Relaxed surfaces of GaNb2Ti4AlH2 (Amm2)

Miller indices refer to the conventional cell with roughly a = 4.6 Å, b = 6.0 Å, c = 9.6 Å. A slab's termination, or an adsorbate's site, needn't be the most stable one. Unless it was free, the lattice is the bulk crystal's, which may come from another functional.

A (001) slab (6 Al, 6 Ga, 12 H, 12 Nb and 24 Ti atoms), relaxed in PBEsol with the first 24 atoms held:
60
Lattice="5.9542 0 0 0 9.2689 0 0 0 29.2812" pbc="T T F"
H 2.977 1.151 12.224
H 2.977 3.483 12.224
H 2.977 5.786 12.224
H 2.977 8.118 12.224
Ti 1.418 0 13.19
Ti 4.536 0 13.19
Ti 1.418 4.634 13.19
Ti 4.536 4.634 13.19
Nb 2.977 2.317 13.69
Nb 2.977 6.952 13.69
Al 0 2.317 13.765
Al 0 6.952 13.765
Ga 2.977 0 15.513
Ga 2.977 4.634 15.513
Nb 0 0 15.573
Nb 0 4.634 15.573
Ti 1.568 2.317 16.08
Ti 4.386 2.317 16.08
Ti 1.568 6.952 16.08
Ti 4.386 6.952 16.08
H 0 1.151 17.057
H 0 3.483 17.057
H 0 5.786 17.057
H 0 8.118 17.057
H 0 3.695 7.513
H 0 8.329 7.513
Ti 1.422 0.011 8.461
Ti 4.533 0.011 8.461
Ti 1.422 4.645 8.461
Ti 4.533 4.645 8.461
Nb 0 2.29 8.915
Al 2.977 2.304 8.88
Nb 0 6.924 8.915
Al 2.977 6.939 8.88
Ga 0 0.008 10.747
Nb 2.977 0.004 10.744
Ga 0 4.643 10.747
Nb 2.977 4.638 10.744
Ti 1.41 2.32 11.239
Ti 4.544 2.32 11.239
Ti 1.41 6.955 11.239
Ti 4.544 6.955 11.239
Ti 1.56 0.005 18.025
Ti 4.394 0.005 18.025
Ti 1.56 4.639 18.025
Ti 4.394 4.639 18.025
Nb 0 2.322 18.523
Nb 0 6.956 18.523
Al 2.977 2.329 18.55
Al 2.977 6.964 18.55
Nb 2.977 0.008 20.349
Nb 2.977 4.643 20.349
Ga 0 0.002 20.386
Ga 0 4.636 20.386
Ti 1.535 2.365 20.824
Ti 4.419 2.365 20.824
Ti 1.535 6.999 20.824
Ti 4.419 6.999 20.824
H 2.977 1.419 21.756
H 2.977 6.054 21.756

A (001) slab (3 Al, 3 Ga, 6 H, 6 Nb and 12 Ti atoms), relaxed in PBEsol with the first 10 atoms held:
30
Lattice="4.6344 0 0 0 5.9542 0 0 0 28.3042" pbc="T T F"
H 1.151 2.977 12.224
H 3.483 2.977 12.224
Ti 0 1.418 13.19
Ti 0 4.536 13.19
Nb 2.317 2.977 13.69
Al 2.317 0 13.765
Ga 0 2.977 15.513
Nb 0 0 15.573
Ti 2.317 1.568 16.08
Ti 2.317 4.386 16.08
H 1.011 0 7.508
H 3.623 0 7.508
Ti 0 1.411 8.436
Ti 0 4.543 8.436
Nb 2.317 0 8.915
Al 2.317 2.977 8.889
Ga 0 0 10.741
Nb 0 2.977 10.726
Ti 2.317 1.416 11.256
Ti 2.317 4.538 11.256
H 1.154 0 17.056
H 3.48 0 17.056
Ti 0 1.564 18.036
Ti 0 4.391 18.036
Nb 2.317 0 18.514
Al 2.317 2.977 18.56
Nb 0 2.977 20.317
Ga 0 0 20.387
Ti 2.317 1.498 20.814
Ti 2.317 4.456 20.814

A (011) slab (3 Al, 3 Ga, 6 H, 6 Nb and 12 Ti atoms), relaxed in PBEsol with the first 10 atoms held:
30
Lattice="4.6344 0 0 0 5.677 0 0 0 28.6012" pbc="T T F"
Ti 2.317 4.11 12.46
Al 2.317 1.316 12.581
Ti 0 0.082 13.487
Nb 0 2.856 13.529
H 1.151 4.119 14.308
H 3.483 4.119 14.308
Ti 2.317 2.465 15.131
Nb 2.317 5.368 15.077
Ga 0 1.243 16.033
Ti 0 4.124 16.141
Ti 2.317 1.703 7.309
Al 2.317 4.552 7.548
Ti 0 3.363 8.367
Nb 0 0.477 8.52
H 1.182 1.944 8.7
H 3.453 1.944 8.7
Nb 2.317 2.771 9.978
Ti 2.317 5.619 10.038
Ga 0 4.366 10.942
Ti 0 1.575 11.087
Ti 2.317 0.977 17.507
Al 2.317 3.868 17.684
Ti 0 2.591 18.557
Nb 0 5.46 18.626
H 1.145 0.589 19.916
H 3.489 0.589 19.916
Nb 2.317 2.065 20.082
Ti 2.317 4.844 20.29
Ga 0 3.67 21.004
Ti 0 0.87 21.289

A (100) slab (3 Al, 3 Ga, 6 H, 6 Nb and 12 Ti atoms), relaxed in PBEsol with the first 10 atoms held:
30
Lattice="5.677 0 0 -2.5545 5.0698 0 0 0 27.5322" pbc="T T F"
Ti 1.57 0.699 12.024
Ga 4.366 0.808 12.024
Nb 0.301 3.311 12.024
Ti 3.205 3.353 12.024
H 1.565 2.533 13.176
Ti -0.089 1.71 14.342
Nb 2.814 1.764 14.342
Al -1.239 4.259 14.342
Ti 1.556 4.38 14.342
H 1.565 2.533 15.508
Ga 4.286 0.857 7.296
Ti 1.465 0.774 7.447
Ti 3.091 3.414 7.447
Nb 0.106 3.431 7.489
H 1.534 2.551 8.441
Ti -0.093 1.737 9.666
Nb 2.793 1.776 9.662
Al -1.268 4.277 9.733
Ti 1.53 4.372 9.666
H 1.603 2.509 10.916
Ga 4.413 0.778 16.628
Ti 1.613 0.699 16.701
Nb 0.329 3.294 16.71
Ti 3.224 3.314 16.701
H 1.676 2.464 17.794
Ti 0.064 1.648 18.9
Nb 3.018 1.637 18.884
Ti 1.68 4.271 18.9
Al -1.166 4.214 19.093
H 1.534 2.552 19.964

A (122) slab (10 Al, 10 Ga, 20 H, 20 Nb and 40 Ti atoms), relaxed in PBEsol with the first 22 atoms held:
100
Lattice="10.8692 0 0 -2.6684 11.036 0 0 0 25.8998" pbc="T T F"
H 5.747 3 11.838
H 4.413 8.518 11.838
Nb 9.378 2.577 12.827
Ga 3.303 5.29 12.799
Ti 8.715 5.404 12.789
Nb 8.044 8.095 12.827
Ga 1.969 10.808 12.799
Ti 7.381 10.922 12.789
Ti 3.909 2.56 12.894
Ti 2.575 8.078 12.894
H 7.736 3.481 12.957
Ti 0.689 4.395 13
H 6.402 8.999 12.957
Ti -0.646 9.913 13
Ti 6.747 1.539 13.12
Al 1.289 1.665 13.106
Nb 6.09 4.367 13.072
Ti 5.412 7.057 13.12
Al -0.045 7.183 13.106
Nb 4.755 9.885 13.072
H 9.699 3.955 14.062
H 8.365 9.473 14.062
H 0.735 8.014 7.434
H -0.089 1.978 7.602
H 7.246 6.381 7.584
H -1.478 7.494 7.675
Ga 6.387 3.433 8.438
Ti 0.602 3.663 8.435
Ti 5.541 6.196 8.448
Ga 5.02 8.964 8.44
Ti -0.568 9.076 8.439
Ti 6.907 0.745 8.492
Nb 1.351 0.866 8.512
Ti 3.818 2.599 8.533
Nb 0.07 6.499 8.519
Ti 2.367 8.115 8.511
Nb 9.078 2.432 8.662
Ti 8.368 5.236 8.727
Al 2.83 5.349 8.651
Nb 7.734 7.936 8.709
Al 1.518 10.87 8.663
H 2.034 2.612 8.839
Ti 7.05 10.733 8.772
Nb 5.384 1.688 10.548
Ti 4.729 4.522 10.514
Nb 4.057 7.221 10.525
Ti 3.43 10.036 10.513
Ga -0.663 4.367 10.615
Ga -1.977 9.864 10.589
Ti -0.044 1.63 10.661
Nb 2.147 3.332 10.741
Ti -1.38 7.139 10.672
Nb 0.829 8.854 10.726
Ti 7.623 3.464 10.816
Ti 6.299 9.002 10.829
Ti 2.745 0.571 10.876
Al 8.197 0.753 10.89
Ti 1.424 6.083 10.876
Al 6.842 6.258 10.876
H 3.634 2.203 11.076
H 2.308 7.712 11.079
H 0.948 4.752 14.814
H -0.381 10.262 14.813
Ga 8.603 0.678 15.004
Ti 3.168 0.857 15.024
Ga 7.274 6.203 15.024
Ti 1.837 6.375 15.01
Ti 7.844 3.461 15.104
Nb 2.426 3.6 15.134
Ti 6.524 8.998 15.11
Nb 1.107 9.124 15.12
Ti 4.643 5.316 15.22
Ti 3.308 10.836 15.227
Al 5.241 2.593 15.313
Al 3.917 8.115 15.324
Ti -0.183 2.437 15.392
Nb -0.795 5.247 15.37
Ti -1.5 7.955 15.388
Nb -2.125 10.77 15.36
H 2.545 4.386 16.949
H 1.212 9.911 16.889
Ti 7.084 1.702 17.129
Ga 1.736 1.607 17.224
Nb 6.351 4.51 17.223
Ga 0.423 7.141 17.222
Ti 5.761 7.231 17.187
Nb 5.045 10.036 17.232
Nb 4.584 0.552 17.403
Ti 9.883 0.746 17.395
Ti 0.802 4.389 17.377
Nb 3.241 6.09 17.357
Ti 8.59 6.282 17.428
Ti -0.511 9.893 17.39
Ti 3.868 3.285 17.486
Ti 2.566 8.861 17.502
Al 7.744 9.067 17.536
Al 9.056 3.534 17.557
H 4.657 4.929 18.248
H 6.888 6.09 18.298
H 3.378 10.509 18.319

A (104) slab (5 Al, 5 Ga, 10 H, 10 Nb and 20 Ti atoms), relaxed in PBEsol with the first 16 atoms held:
50
Lattice="5.9542 0 0 -2.9771 10.4536 0 0 0 24.7407" pbc="T T F"
H 0 7.363 10.598
Ga 0 0.712 10.839
Nb 2.977 0.684 10.892
Ti -1.559 5.896 10.922
Ti 1.559 5.896 10.922
H 0 9.431 11.676
Ti 1.409 2.504 12.413
Ti 4.546 2.504 12.413
Nb 0 7.719 12.437
Al 2.977 7.684 12.503
H 2.977 1.019 12.74
Ga 0 4.821 12.982
Nb 2.977 4.794 13.035
Ti -1.559 10.005 13.065
Ti 1.559 10.005 13.065
H 2.977 3.087 13.819
H 0 1.191 7.574
Al 0 9.974 8.224
H 0 3.257 8.304
Ti 1.565 4.772 8.343
Ti 4.389 4.772 8.343
Nb 2.977 9.843 8.301
Ga 2.977 7.06 8.677
Ti 1.465 1.759 8.761
Ti 4.489 1.759 8.761
Nb 0 7.162 8.758
H 0 5.407 9.556
Nb 0 3.606 10.243
Ti -1.579 8.837 10.272
Ti 1.579 8.837 10.272
Al 2.977 3.539 10.36
Ti -1.4 6.646 14.55
Ti 1.4 6.646 14.55
Al 0 1.367 14.648
Nb 2.977 1.358 14.571
H 2.977 5.332 14.877
Ga 0 8.98 15.107
Ti 1.4 3.687 15.213
Ti 4.554 3.687 15.213
Nb 2.977 8.928 15.249
H 2.977 7.143 15.963
Ti 1.525 0.338 16.684
Ti 4.429 0.338 16.684
Nb 2.977 5.376 16.727
Al 0 5.478 16.832
Ti -1.409 7.809 17.148
Ti 1.409 7.809 17.148
Ga 2.977 2.561 17.206
Nb 0 2.662 17.157
H 2.977 9.36 17.189
